Relaxed structures from a DFT study of a vacancy of N at the 180° domain wall on (21-30) in wurtzite AlN

They can include metastable forms and reference structures, such as a clean host or a free molecule. Learned potentials proposed many of the starting structures, and made any amorphous part.

The defect with the wall at one place (Al162N161, charge +1), relaxed in r2SCAN+rVV10:
323
Lattice="14.9181 0 0 0 8.2116 0 -0.0002 2.931 27.5021" pbc="T T T"
N 2.636 0.239 0.371
N 7.609 0.24 0.373
N 12.582 0.239 0.374
Al 4.551 0.252 0.383
Al 9.523 0.252 0.386
Al 14.497 0.251 0.384
N 0.149 1.984 0.712
Al 2.065 1.97 0.719
N 5.121 1.984 0.713
Al 7.037 1.97 0.721
N 10.095 1.983 0.715
Al 12.01 1.97 0.722
N 2.632 5.525 1.394
Al 4.553 5.529 1.407
N 7.604 5.526 1.396
Al 9.524 5.529 1.409
N 12.578 5.526 1.396
Al 14.498 5.529 1.407
N 0.163 7.278 1.71
Al 2.05 7.272 1.704
N 5.135 7.279 1.71
Al 7.022 7.272 1.705
N 10.108 7.278 1.711
Al 11.995 7.272 1.706
N 2.646 2.588 2.388
Al 4.537 2.587 2.387
N 7.619 2.589 2.389
Al 9.509 2.587 2.388
N 12.592 2.588 2.389
Al 14.483 2.587 2.387
N 0.161 4.34 2.727
Al 2.053 4.345 2.723
N 5.133 4.341 2.728
Al 7.024 4.345 2.724
N 10.106 4.341 2.728
Al 11.998 4.345 2.724
N 2.642 7.865 3.4
Al 4.539 7.868 3.408
N 7.615 7.865 3.401
Al 9.511 7.868 3.409
N 12.588 7.865 3.401
Al 14.485 7.867 3.408
N 0.157 1.414 3.743
Al 2.054 1.411 3.745
N 5.129 1.414 3.743
Al 7.027 1.412 3.745
N 10.102 1.414 3.743
Al 12 1.411 3.745
N 2.643 4.929 4.418
Al 4.54 4.929 4.423
N 7.615 4.929 4.419
Al 9.512 4.929 4.424
N 12.589 4.929 4.419
Al 14.485 4.929 4.423
N 0.157 6.689 4.756
Al 2.056 6.69 4.755
N 5.129 6.689 4.756
Al 7.028 6.69 4.755
N 10.102 6.689 4.756
Al 12.001 6.69 4.755
N 2.643 1.998 5.438
Al 4.542 1.998 5.439
N 7.615 1.998 5.438
Al 9.514 1.998 5.439
N 12.589 1.998 5.438
Al 14.488 1.998 5.439
N 0.157 3.758 5.775
Al 2.054 3.758 5.771
N 5.129 3.758 5.775
Al 7.026 3.759 5.771
N 10.102 3.758 5.775
Al 11.999 3.758 5.771
Al 4.541 7.276 6.449
Al 9.513 7.276 6.449
Al 14.486 7.276 6.449
N 2.643 7.273 6.451
N 7.615 7.274 6.451
N 12.588 7.274 6.451
N 0.156 0.822 6.793
Al 2.053 0.82 6.786
N 5.128 0.822 6.793
Al 7.025 0.82 6.786
N 10.101 0.822 6.793
Al 11.998 0.82 6.785
N 2.647 4.347 7.466
Al 4.538 4.342 7.471
N 7.619 4.347 7.466
Al 9.511 4.343 7.47
N 12.593 4.347 7.465
Al 14.484 4.342 7.47
N 0.16 6.099 7.805
Al 2.051 6.1 7.807
N 5.132 6.099 7.805
Al 7.023 6.101 7.807
N 10.105 6.099 7.804
Al 11.996 6.1 7.806
N 2.649 1.409 8.485
Al 4.536 1.416 8.49
N 7.621 1.409 8.483
Al 9.508 1.416 8.488
N 12.595 1.409 8.483
Al 14.482 1.416 8.489
N 0.146 3.162 8.799
Al 2.067 3.159 8.787
N 5.118 3.162 8.799
Al 7.038 3.159 8.787
N 10.091 3.162 8.797
Al 12.011 3.159 8.785
N 2.635 6.704 9.481
Al 4.551 6.718 9.475
N 7.608 6.705 9.48
Al 9.523 6.718 9.472
N 12.581 6.704 9.479
Al 14.496 6.718 9.473
N 0.15 8.448 9.822
Al 2.065 8.436 9.812
N 5.122 8.448 9.822
Al 7.037 8.436 9.81
N 10.095 8.448 9.819
Al 12.01 8.436 9.809
Al 0.25 3.77 10.572
N 2.164 3.758 10.573
Al 5.223 3.771 10.573
N 7.137 3.758 10.571
Al 10.194 3.771 10.57
N 12.11 3.758 10.57
Al 2.737 5.489 10.909
N 4.651 5.503 10.913
Al 7.709 5.489 10.907
N 9.625 5.502 10.909
Al 12.681 5.489 10.906
N 14.597 5.502 10.912
Al 0.248 9.047 11.596
N 2.168 9.044 11.597
Al 5.222 9.048 11.598
N 7.142 9.044 11.594
Al 10.194 9.048 11.594
N 12.115 9.044 11.592
Al 2.753 2.578 11.894
N 4.639 2.586 11.91
Al 7.725 2.579 11.892
N 9.613 2.586 11.907
Al 12.697 2.579 11.89
N 14.584 2.585 11.91
Al 0.267 6.106 12.573
N 2.156 6.107 12.589
Al 5.24 6.107 12.576
N 7.13 6.108 12.586
Al 10.21 6.106 12.572
N 12.102 6.108 12.585
Al 2.753 7.864 12.914
N 4.643 7.86 12.93
Al 7.724 7.864 12.912
N 9.617 7.86 12.925
Al 12.695 7.864 12.909
N 14.588 7.859 12.931
Al 0.267 3.175 13.594
N 2.162 3.172 13.602
Al 5.241 3.175 13.598
N 7.137 3.172 13.599
Al 10.21 3.175 13.593
N 12.108 3.172 13.598
Al 2.755 4.929 13.932
N 4.65 4.934 13.943
Al 7.724 4.93 13.932
N 9.623 4.933 13.937
Al 12.694 4.93 13.928
N 14.593 4.933 13.942
N 2.161 8.448 14.624
Al 5.242 8.45 14.615
N 7.139 8.448 14.618
N 12.111 8.448 14.617
Al 0.268 8.453 14.608
Al 10.211 8.45 14.609
Al 2.755 1.999 14.947
Al 7.725 1.998 14.945
Al 12.693 1.999 14.942
N 4.651 1.998 14.957
N 9.626 1.998 14.952
N 14.595 1.999 14.959
Al 0.272 5.516 15.619
N 2.163 5.517 15.635
Al 5.244 5.518 15.628
N 7.141 5.518 15.633
Al 10.21 5.517 15.621
N 12.111 5.518 15.63
Al 2.759 7.274 15.962
N 4.651 7.277 15.977
Al 7.729 7.277 15.964
N 9.631 7.277 15.971
Al 12.692 7.274 15.955
N 14.592 7.271 15.982
Al 0.271 2.585 16.637
Al 5.246 2.584 16.644
N 7.143 2.585 16.648
Al 10.212 2.584 16.639
N 12.115 2.584 16.647
N 2.162 2.586 16.653
Al 2.761 4.345 16.977
N 4.652 4.345 16.991
Al 7.731 4.344 16.981
N 9.633 4.344 16.985
Al 12.692 4.344 16.971
N 14.593 4.352 16.991
Al 0.278 7.894 17.628
N 2.152 7.859 17.673
Al 5.253 7.863 17.662
N 7.149 7.863 17.665
Al 10.205 7.867 17.656
N 12.128 7.864 17.664
Al 2.763 9.63 18.003
N 4.653 9.62 18.003
Al 7.732 9.625 18
N 9.635 9.624 18.001
Al 12.693 9.633 18.002
N 14.595 9.62 18.011
Al 0.278 4.892 18.67
N 2.152 4.942 18.681
Al 5.253 4.931 18.678
N 7.15 4.932 18.678
Al 10.204 4.925 18.676
N 12.127 4.931 18.678
Al 2.768 6.692 19.018
N 4.655 6.691 19.018
Al 7.736 6.691 19.018
N 9.645 6.691 19.018
Al 12.611 6.691 19.017
Al 0.276 10.213 19.697
N 2.164 10.215 19.694
Al 5.248 10.209 19.695
N 7.146 10.21 19.694
Al 10.212 10.21 19.697
N 12.115 10.212 19.695
Al 2.764 3.76 20.04
N 4.654 3.759 20.029
Al 7.731 3.758 20.035
N 9.633 3.758 20.033
Al 12.693 3.756 20.044
N 14.594 3.768 20.033
N 2.152 7.276 20.7
Al 5.252 7.277 20.713
N 7.149 7.277 20.709
Al 10.204 7.278 20.72
N 12.127 7.277 20.71
Al 0.279 7.295 20.76
N 4.653 9.034 21.046
N 14.593 9.037 21.038
Al 2.762 9.045 21.052
Al 7.731 9.038 21.054
N 9.633 9.037 21.051
Al 12.691 9.046 21.056
Al 0.273 4.34 21.736
N 2.164 4.345 21.723
Al 5.245 4.344 21.729
N 7.142 4.344 21.724
Al 10.21 4.342 21.734
N 12.111 4.344 21.726
Al 2.76 6.098 22.072
N 4.651 6.105 22.059
Al 7.729 6.103 22.071
N 9.631 6.104 22.065
Al 12.691 6.096 22.078
N 14.592 6.101 22.052
N 2.162 9.621 22.738
Al 5.242 9.622 22.749
N 7.14 9.622 22.742
N 12.112 9.622 22.743
Al 0.268 9.626 22.758
Al 10.209 9.623 22.755
Al 2.758 3.17 23.083
N 4.651 3.172 23.076
Al 7.727 3.171 23.084
N 9.625 3.172 23.081
Al 12.695 3.171 23.088
N 14.594 3.171 23.075
Al 0.267 6.691 23.77
N 2.161 6.687 23.75
Al 5.241 6.69 23.762
N 7.138 6.687 23.756
Al 10.209 6.69 23.768
N 12.11 6.687 23.757
Al 2.756 8.445 24.099
N 4.65 8.448 24.095
Al 7.726 8.445 24.1
N 9.624 8.447 24.099
Al 12.696 8.445 24.103
N 14.594 8.447 24.093
Al 0.266 3.754 24.785
N 2.156 3.759 24.766
Al 5.24 3.755 24.782
N 7.131 3.76 24.77
Al 10.209 3.756 24.786
N 12.102 3.76 24.771
Al 2.754 5.512 25.12
N 4.643 5.513 25.107
Al 7.726 5.513 25.122
N 9.617 5.512 25.112
Al 12.696 5.512 25.125
N 14.588 5.511 25.105
Al 0.267 9.041 25.805
N 2.152 9.033 25.784
Al 5.24 9.041 25.803
N 7.127 9.034 25.788
Al 10.211 9.041 25.806
N 12.099 9.033 25.788
Al 2.736 10.783 26.099
N 4.655 10.787 26.101
Al 7.708 10.783 26.101
N 9.629 10.787 26.104
Al 12.679 10.783 26.103
N 14.6 10.786 26.101
Al 0.25 6.13 26.788
N 2.164 6.117 26.781
Al 5.223 6.13 26.787
N 7.138 6.117 26.785
Al 10.195 6.13 26.791
N 12.111 6.117 26.786
Al 2.736 7.849 27.123
Al 7.709 7.849 27.125
Al 12.68 7.849 27.126
N 4.65 7.861 27.123
N 9.624 7.861 27.126
N 14.595 7.86 27.123

The defect with the wall at one place (Al162N161, charge +1), relaxed in r2SCAN+rVV10:
323
Lattice="14.9181 0 0 0 8.2116 0 -0.0002 2.931 27.5021" pbc="T T T"
N 2.647 0.239 0.376
N 7.62 0.24 0.377
N 12.593 0.239 0.38
Al 4.562 0.252 0.376
Al 9.534 0.252 0.379
Al 14.507 0.251 0.378
N 0.16 1.983 0.718
Al 2.076 1.97 0.712
N 5.132 1.983 0.715
Al 7.048 1.97 0.714
N 10.106 1.984 0.719
Al 12.02 1.97 0.715
N 2.642 5.525 1.399
Al 4.563 5.529 1.4
N 7.615 5.526 1.4
Al 9.534 5.529 1.404
N 12.589 5.525 1.403
Al 14.508 5.528 1.402
N 0.172 7.278 1.716
Al 2.059 7.271 1.696
N 5.144 7.278 1.713
Al 7.031 7.272 1.698
N 10.117 7.279 1.717
Al 12.003 7.271 1.7
N 2.654 2.589 2.391
Al 4.546 2.588 2.378
N 7.627 2.589 2.392
Al 9.517 2.588 2.382
N 12.6 2.589 2.395
Al 14.49 2.587 2.38
N 0.169 4.34 2.737
Al 2.062 4.345 2.716
N 5.14 4.341 2.731
Al 7.032 4.345 2.718
N 10.114 4.342 2.736
Al 12.004 4.345 2.72
N 2.648 7.865 3.404
Al 4.546 7.868 3.4
N 7.62 7.865 3.405
Al 9.516 7.868 3.404
N 12.595 7.865 3.408
Al 14.49 7.868 3.401
N 0.163 1.414 3.748
Al 2.062 1.411 3.734
N 5.134 1.414 3.744
Al 7.032 1.412 3.738
N 10.107 1.415 3.749
Al 12.002 1.411 3.738
N 2.646 4.929 4.424
Al 4.545 4.931 4.415
N 7.618 4.929 4.424
Al 9.514 4.931 4.421
N 12.595 4.929 4.43
Al 14.488 4.934 4.415
Al 2.063 6.691 4.748
N 0.162 6.691 4.765
N 5.13 6.691 4.758
Al 7.031 6.691 4.752
N 10.106 6.691 4.763
Al 12.002 6.691 4.753
N 2.646 1.998 5.437
Al 4.546 1.998 5.428
N 7.615 1.999 5.439
Al 9.512 1.999 5.434
N 12.593 1.998 5.441
Al 14.485 1.997 5.426
N 0.164 3.752 5.789
Al 2.064 3.755 5.761
N 5.125 3.759 5.777
Al 7.027 3.759 5.77
N 10.105 3.758 5.784
Al 11.997 3.755 5.769
Al 4.544 7.277 6.445
Al 9.511 7.277 6.45
Al 14.485 7.277 6.443
N 2.641 7.277 6.454
N 7.613 7.278 6.454
N 12.594 7.278 6.459
N 0.164 0.833 6.798
Al 2.064 0.825 6.777
N 5.123 0.826 6.792
Al 7.026 0.825 6.787
N 10.104 0.826 6.797
Al 11.995 0.826 6.783
Al 14.478 4.375 7.434
N 2.629 4.345 7.47
Al 4.552 4.348 7.462
N 7.607 4.344 7.471
Al 9.504 4.345 7.468
N 12.604 4.341 7.479
N 0.162 6.101 7.817
Al 2.063 6.114 7.808
N 5.122 6.105 7.807
Al 7.024 6.106 7.806
N 10.103 6.101 7.808
Al 11.993 6.111 7.81
N 2.629 1.412 8.484
Al 4.552 1.406 8.482
N 7.606 1.414 8.484
Al 9.503 1.413 8.484
N 12.604 1.423 8.487
Al 14.479 1.373 8.476
Al 2.147 3.173 8.824
N 5.111 3.172 8.824
Al 7.02 3.173 8.824
N 10.101 3.172 8.824
Al 11.988 3.173 8.824
N 2.641 6.693 9.501
Al 4.545 6.691 9.503
N 7.611 6.691 9.501
Al 9.508 6.691 9.501
N 12.592 6.696 9.5
Al 14.481 6.694 9.503
Al 2.064 8.449 9.85
N 0.163 8.462 9.839
N 5.123 8.451 9.839
Al 7.025 8.451 9.841
N 10.102 8.452 9.835
Al 11.993 8.453 9.846
N 2.629 3.758 10.516
Al 4.553 3.76 10.526
N 7.607 3.758 10.515
Al 9.504 3.759 10.519
N 12.604 3.757 10.506
Al 14.477 3.776 10.566
N 0.164 5.518 10.845
Al 2.065 5.528 10.862
N 5.123 5.519 10.857
Al 7.026 5.519 10.86
N 10.104 5.516 10.852
Al 11.994 5.526 10.858
N 2.645 9.037 11.532
Al 4.547 9.035 11.54
N 7.614 9.038 11.53
Al 9.511 9.037 11.535
N 12.592 9.038 11.529
Al 14.483 9.034 11.542
N 0.164 2.583 11.858
Al 2.065 2.578 11.884
N 5.125 2.585 11.871
Al 7.027 2.584 11.877
N 10.105 2.587 11.865
Al 11.996 2.58 11.878
N 2.645 6.103 12.549
N 7.616 6.104 12.548
N 12.595 6.103 12.543
Al 4.548 6.105 12.561
Al 9.515 6.104 12.555
Al 14.489 6.107 12.564
N 0.163 7.865 12.88
Al 2.062 7.864 12.894
N 5.132 7.865 12.887
Al 7.03 7.864 12.89
N 10.105 7.865 12.882
Al 11.999 7.864 12.889
N 2.647 3.168 13.563
Al 4.547 3.172 13.574
N 7.619 3.168 13.562
Al 9.516 3.172 13.568
N 12.596 3.169 13.556
Al 14.49 3.173 13.576
N 0.163 4.928 13.899
Al 2.061 4.927 13.909
N 5.133 4.929 13.905
Al 7.031 4.927 13.906
N 10.107 4.929 13.901
Al 12.001 4.927 13.905
Al 4.548 8.449 14.592
Al 9.517 8.449 14.588
Al 14.491 8.447 14.591
N 2.655 8.453 14.577
N 7.626 8.453 14.576
N 12.601 8.452 14.572
N 0.169 1.993 14.911
Al 2.061 1.994 14.931
N 5.14 1.994 14.918
Al 7.031 1.995 14.928
N 10.114 1.994 14.913
Al 12.002 1.994 14.926
N 2.658 5.515 15.594
Al 4.546 5.522 15.612
N 7.63 5.515 15.594
Al 9.517 5.522 15.609
N 12.605 5.515 15.59
Al 14.49 5.522 15.611
N 0.157 7.268 15.906
Al 2.078 7.265 15.908
N 5.128 7.268 15.91
Al 7.049 7.265 15.907
N 10.102 7.268 15.906
Al 12.02 7.265 15.905
N 2.646 2.598 16.592
Al 4.562 2.612 16.597
N 7.619 2.599 16.591
Al 9.534 2.612 16.593
N 12.593 2.599 16.587
Al 14.507 2.611 16.594
N 0.162 4.342 16.929
Al 2.077 4.33 16.932
N 5.134 4.342 16.932
Al 7.048 4.33 16.931
N 10.107 4.343 16.929
Al 12.02 4.33 16.929
Al 0.261 7.876 17.692
N 2.175 7.864 17.682
Al 5.234 7.876 17.694
N 7.149 7.864 17.681
Al 10.206 7.876 17.691
N 12.121 7.864 17.679
Al 2.748 9.594 18.03
N 4.663 9.608 18.023
Al 7.721 9.595 18.029
N 9.636 9.608 18.021
Al 12.692 9.594 18.027
N 14.608 9.608 18.02
Al 0.259 4.941 18.716
N 2.179 4.939 18.704
Al 5.233 4.942 18.717
N 7.153 4.939 18.704
Al 10.205 4.941 18.715
N 12.126 4.938 18.702
Al 2.763 6.685 19.014
N 4.649 6.691 19.019
Al 7.736 6.685 19.013
N 9.622 6.691 19.018
Al 12.707 6.685 19.012
N 14.594 6.691 19.017
Al 0.274 10.211 19.695
N 2.165 10.213 19.697
Al 5.248 10.212 19.697
N 7.139 10.213 19.697
Al 10.22 10.211 19.695
N 12.111 10.213 19.696
Al 2.76 3.758 20.032
N 4.651 3.753 20.036
Al 7.733 3.758 20.032
N 9.625 3.753 20.036
Al 12.705 3.758 20.031
N 14.596 3.753 20.035
Al 0.273 7.28 20.716
N 2.169 7.278 20.709
Al 5.246 7.28 20.717
N 7.143 7.278 20.709
Al 10.218 7.28 20.716
N 12.115 7.278 20.708
Al 2.758 9.036 21.054
N 4.655 9.038 21.052
Al 7.731 9.036 21.053
N 9.629 9.038 21.051
Al 12.703 9.036 21.053
N 14.601 9.038 21.05
Al 0.272 4.341 21.731
N 2.168 4.342 21.727
Al 5.245 4.342 21.732
N 7.142 4.342 21.727
Al 10.218 4.342 21.732
N 12.114 4.342 21.727
Al 2.756 6.102 22.063
N 4.655 6.102 22.064
Al 7.729 6.102 22.064
N 9.628 6.102 22.064
Al 12.701 6.102 22.064
N 14.6 6.102 22.064
Al 0.269 9.622 22.747
N 2.168 9.622 22.746
Al 5.243 9.622 22.747
N 7.142 9.622 22.746
Al 10.215 9.622 22.747
N 12.114 9.622 22.746
Al 2.758 3.171 23.079
N 4.655 3.171 23.083
Al 7.731 3.171 23.079
N 9.628 3.171 23.083
Al 12.703 3.171 23.079
N 14.6 3.171 23.083
Al 0.271 6.689 23.757
N 2.169 6.686 23.759
Al 5.244 6.689 23.757
N 7.142 6.686 23.759
Al 10.217 6.689 23.758
N 12.114 6.686 23.759
Al 2.759 8.444 24.094
N 4.656 8.446 24.101
Al 7.732 8.444 24.094
N 9.629 8.447 24.102
Al 12.704 8.444 24.095
N 14.601 8.446 24.101
Al 0.273 3.755 24.779
N 2.164 3.759 24.774
Al 5.246 3.755 24.778
N 7.138 3.759 24.774
Al 10.219 3.755 24.779
N 12.11 3.759 24.775
Al 2.761 5.513 25.114
N 4.652 5.511 25.112
Al 7.734 5.513 25.115
N 9.625 5.512 25.114
Al 12.706 5.513 25.115
N 14.597 5.511 25.113
Al 0.275 9.04 25.797
N 2.162 9.033 25.791
Al 5.249 9.04 25.797
N 7.136 9.033 25.792
Al 10.221 9.04 25.798
N 12.108 9.033 25.793
Al 2.745 10.783 26.093
N 4.666 10.786 26.105
Al 7.719 10.783 26.095
N 9.639 10.786 26.107
Al 12.69 10.783 26.096
N 14.611 10.786 26.107
Al 0.26 6.13 26.782
N 2.175 6.116 26.787
Al 5.234 6.13 26.781
N 7.149 6.117 26.788
Al 10.206 6.13 26.783
N 12.122 6.116 26.79
Al 2.747 7.848 27.117
Al 7.72 7.849 27.119
Al 12.691 7.848 27.12
N 4.661 7.86 27.128
N 9.635 7.861 27.131
N 14.607 7.86 27.131

The defect with the wall at one place (Al162N161, charge +1), relaxed in r2SCAN+rVV10:
323
Lattice="14.9181 0 0 0 8.2116 0 -0.0002 2.931 27.5021" pbc="T T T"
N 2.639 0.239 0.374
N 7.612 0.24 0.374
N 12.585 0.239 0.374
Al 4.554 0.251 0.379
Al 9.526 0.251 0.38
Al 14.5 0.251 0.38
N 0.152 1.983 0.715
Al 2.068 1.97 0.716
N 5.124 1.983 0.715
Al 7.04 1.97 0.716
N 10.098 1.983 0.715
Al 12.013 1.97 0.717
N 2.635 5.526 1.397
Al 4.556 5.529 1.403
N 7.608 5.526 1.397
Al 9.528 5.529 1.403
N 12.582 5.526 1.397
Al 14.502 5.529 1.403
N 0.166 7.278 1.712
Al 2.053 7.272 1.701
N 5.138 7.279 1.711
Al 7.025 7.272 1.701
N 10.111 7.278 1.711
Al 11.998 7.272 1.701
N 2.649 2.588 2.39
Al 4.54 2.587 2.383
N 7.622 2.589 2.39
Al 9.513 2.587 2.383
N 12.595 2.588 2.39
Al 14.486 2.587 2.383
N 0.164 4.34 2.729
Al 2.056 4.345 2.72
N 5.136 4.341 2.729
Al 7.028 4.345 2.719
N 10.109 4.341 2.728
Al 12.001 4.345 2.719
N 2.645 7.865 3.403
Al 4.542 7.868 3.404
N 7.618 7.865 3.402
Al 9.514 7.868 3.403
N 12.591 7.865 3.402
Al 14.488 7.867 3.404
N 0.16 1.414 3.745
Al 2.058 1.411 3.741
N 5.132 1.414 3.744
Al 7.03 1.412 3.741
N 10.105 1.414 3.744
Al 12.003 1.411 3.74
N 2.646 4.929 4.42
Al 4.543 4.929 4.42
N 7.618 4.929 4.42
Al 9.515 4.929 4.418
N 12.592 4.929 4.42
Al 14.489 4.929 4.419
N 0.16 6.689 4.758
Al 2.059 6.69 4.752
N 5.131 6.69 4.758
Al 7.031 6.69 4.751
N 10.105 6.689 4.756
Al 12.004 6.689 4.751
N 2.645 1.998 5.44
Al 4.545 1.998 5.435
N 7.618 1.998 5.439
Al 9.517 1.998 5.434
N 12.592 1.998 5.439
Al 14.491 1.998 5.435
N 0.16 3.758 5.778
Al 2.057 3.759 5.767
N 5.131 3.759 5.777
Al 7.028 3.759 5.766
N 10.105 3.758 5.775
Al 12.001 3.758 5.765
Al 4.543 7.277 6.446
Al 9.515 7.276 6.443
Al 14.489 7.276 6.445
N 2.645 7.273 6.454
N 7.617 7.274 6.452
N 12.592 7.273 6.452
N 0.159 0.822 6.796
Al 2.056 0.82 6.783
N 5.13 0.823 6.795
Al 7.027 0.82 6.782
N 10.104 0.822 6.793
Al 12 0.819 6.78
N 2.649 4.348 7.469
Al 4.542 4.343 7.468
N 7.621 4.348 7.466
Al 9.512 4.343 7.465
N 12.595 4.347 7.466
Al 14.486 4.342 7.466
N 0.163 6.098 7.811
Al 2.055 6.101 7.806
N 5.134 6.1 7.808
Al 7.025 6.101 7.803
N 10.108 6.099 7.804
Al 11.997 6.099 7.8
N 2.651 1.409 8.487
Al 4.54 1.416 8.488
N 7.623 1.409 8.483
Al 9.509 1.416 8.483
N 12.597 1.409 8.483
Al 14.483 1.416 8.484
N 0.147 3.162 8.802
Al 2.07 3.159 8.783
N 5.12 3.163 8.802
Al 7.041 3.159 8.783
N 10.092 3.162 8.796
Al 12.01 3.157 8.778
N 2.635 6.704 9.487
Al 4.555 6.719 9.474
N 7.611 6.704 9.48
Al 9.524 6.72 9.467
N 12.584 6.703 9.481
Al 14.494 6.722 9.468
N 0.149 8.449 9.827
Al 2.069 8.438 9.81
N 5.123 8.45 9.824
Al 7.04 8.437 9.809
N 10.099 8.449 9.819
Al 12.01 8.437 9.804
Al 0.255 3.769 10.566
N 2.162 3.759 10.574
Al 5.23 3.77 10.573
N 7.144 3.759 10.571
Al 10.193 3.769 10.565
N 12.111 3.757 10.568
Al 2.747 5.484 10.905
N 4.654 5.502 10.915
Al 7.714 5.49 10.906
N 9.635 5.505 10.908
Al 12.672 5.486 10.897
N 14.589 5.496 10.923
N 2.163 9.047 11.6
Al 5.229 9.048 11.598
N 7.148 9.045 11.593
Al 10.194 9.047 11.592
N 12.121 9.043 11.591
Al 0.251 9.05 11.594
Al 2.76 2.58 11.889
N 4.641 2.587 11.911
Al 7.73 2.579 11.893
N 9.621 2.586 11.906
Al 12.691 2.578 11.883
N 14.581 2.596 11.916
Al 0.282 6.143 12.536
N 2.147 6.105 12.592
Al 5.251 6.107 12.578
N 7.141 6.107 12.585
Al 10.201 6.11 12.572
N 12.116 6.108 12.585
Al 2.761 7.872 12.92
N 4.645 7.858 12.925
Al 7.728 7.867 12.916
N 9.624 7.861 12.924
Al 12.689 7.873 12.919
N 14.584 7.857 12.933
Al 0.275 3.141 13.596
N 2.15 3.184 13.599
Al 5.25 3.175 13.601
N 7.146 3.174 13.596
Al 10.2 3.168 13.599
N 12.122 3.172 13.596
Al 2.763 4.933 13.938
N 4.651 4.934 13.937
Al 7.731 4.931 13.938
N 9.64 4.934 13.937
Al 12.6 4.931 13.938
Al 5.245 8.449 14.618
N 7.141 8.449 14.615
Al 10.208 8.449 14.62
Al 0.273 8.452 14.62
N 2.161 8.454 14.614
N 12.11 8.45 14.615
N 4.651 2 14.948
Al 2.758 2 14.958
Al 7.725 1.998 14.953
N 9.629 1.998 14.951
Al 12.688 1.996 14.961
N 14.59 2.008 14.952
N 2.15 5.517 15.62
Al 5.248 5.518 15.632
N 7.145 5.517 15.628
Al 10.199 5.519 15.64
N 12.122 5.518 15.63
Al 0.275 5.532 15.674
Al 2.758 7.285 15.971
N 4.649 7.275 15.967
Al 7.727 7.279 15.973
N 9.629 7.277 15.97
Al 12.689 7.286 15.975
N 14.59 7.275 15.958
N 2.162 2.584 16.643
Al 5.242 2.584 16.649
N 7.14 2.584 16.644
N 12.108 2.583 16.645
Al 0.271 2.581 16.655
Al 10.207 2.582 16.654
Al 2.758 4.339 16.991
N 4.649 4.346 16.979
Al 7.726 4.343 16.99
N 9.628 4.344 16.985
Al 12.689 4.337 16.997
N 14.59 4.342 16.971
Al 0.267 7.865 17.674
N 2.16 7.861 17.657
Al 5.241 7.863 17.667
N 7.138 7.862 17.661
Al 10.208 7.864 17.672
N 12.109 7.862 17.661
Al 2.755 9.621 18.006
N 4.65 9.623 17.996
Al 7.724 9.622 18.006
N 9.623 9.622 18.001
Al 12.692 9.621 18.01
N 14.592 9.622 17.994
Al 0.266 4.931 18.689
N 2.16 4.93 18.67
Al 5.24 4.931 18.682
N 7.137 4.93 18.675
Al 10.208 4.93 18.687
N 12.109 4.93 18.676
Al 2.753 6.689 19.021
N 4.649 6.69 19.014
Al 7.724 6.689 19.023
N 9.623 6.689 19.017
Al 12.694 6.689 19.025
N 14.593 6.688 19.011
Al 0.264 10.207 19.7
N 2.161 10.208 19.69
Al 5.238 10.209 19.698
N 7.135 10.208 19.693
Al 10.207 10.208 19.702
N 12.107 10.208 19.693
Al 2.751 3.755 20.035
N 4.647 3.757 20.027
Al 7.723 3.756 20.037
N 9.621 3.756 20.032
Al 12.693 3.755 20.039
N 14.592 3.755 20.025
Al 0.263 7.276 20.716
N 2.16 7.275 20.706
Al 5.237 7.276 20.715
N 7.134 7.276 20.709
Al 10.208 7.276 20.718
N 12.107 7.275 20.709
N 4.647 9.036 21.047
N 9.62 9.035 21.049
N 14.592 9.035 21.046
Al 2.75 9.035 21.053
Al 7.722 9.035 21.054
Al 12.694 9.035 21.055
Al 0.263 4.342 21.729
N 2.16 4.343 21.72
Al 5.236 4.342 21.729
N 7.133 4.343 21.723
Al 10.207 4.342 21.732
N 12.106 4.343 21.724
Al 2.749 6.102 22.067
N 4.646 6.102 22.062
Al 7.721 6.102 22.069
N 9.62 6.101 22.064
Al 12.694 6.102 22.07
N 14.592 6.101 22.061
Al 0.261 9.621 22.748
N 2.16 9.621 22.741
Al 5.234 9.621 22.748
N 7.133 9.622 22.743
Al 10.206 9.621 22.75
N 12.106 9.622 22.743
Al 2.75 3.17 23.079
N 4.646 3.171 23.077
Al 7.722 3.17 23.081
N 9.619 3.171 23.08
Al 12.695 3.17 23.081
N 14.592 3.17 23.077
Al 0.262 6.688 23.759
N 2.16 6.686 23.755
Al 5.235 6.689 23.759
N 7.133 6.686 23.757
Al 10.207 6.689 23.761
N 12.105 6.686 23.757
Al 2.75 8.444 24.096
N 4.647 8.447 24.097
Al 7.723 8.444 24.097
N 9.62 8.446 24.099
Al 12.695 8.444 24.097
N 14.592 8.446 24.097
Al 0.264 3.754 24.779
N 2.156 3.759 24.769
Al 5.237 3.755 24.779
N 7.128 3.759 24.77
Al 10.209 3.755 24.781
N 12.101 3.759 24.771
Al 2.752 5.513 25.117
N 4.642 5.511 25.11
Al 7.724 5.513 25.118
N 9.615 5.511 25.111
Al 12.697 5.513 25.118
N 14.588 5.511 25.11
Al 0.267 9.04 25.799
N 2.153 9.033 25.788
Al 5.239 9.04 25.799
N 7.126 9.034 25.789
Al 10.212 9.04 25.8
N 12.099 9.033 25.789
Al 2.736 10.783 26.096
N 4.656 10.786 26.102
Al 7.709 10.783 26.097
N 9.629 10.786 26.103
Al 12.682 10.783 26.097
N 14.602 10.786 26.102
Al 0.252 6.129 26.784
N 2.167 6.116 26.785
Al 5.224 6.13 26.784
N 7.14 6.117 26.786
Al 10.197 6.13 26.785
N 12.113 6.117 26.786
Al 2.738 7.849 27.12
Al 7.711 7.849 27.121
Al 12.684 7.848 27.121
N 4.653 7.86 27.125
N 9.625 7.86 27.126
N 14.598 7.86 27.125
